Relaxed surfaces of VTe2 (P63/mmc)

Miller indices refer to the conventional cell with roughly a = 3.6 Å, c = 14.0 Å. A slab's termination, or an adsorbate's site, needn't be the most stable one. Unless it was free, the lattice is the bulk crystal's, which may come from another functional.

A (0001) slab (4 Te and 2 V atoms), relaxed in r2SCAN+D4:
6
Lattice="3.6128 0 0 -1.8064 3.1288 0 0 0 25.0402" pbc="T T F"
Te 1.806 1.043 7.28
V 0 2.086 9.012
Te 1.806 1.043 10.743
Te 0 2.086 14.297
V 1.806 1.043 16.029
Te 0 2.086 17.76
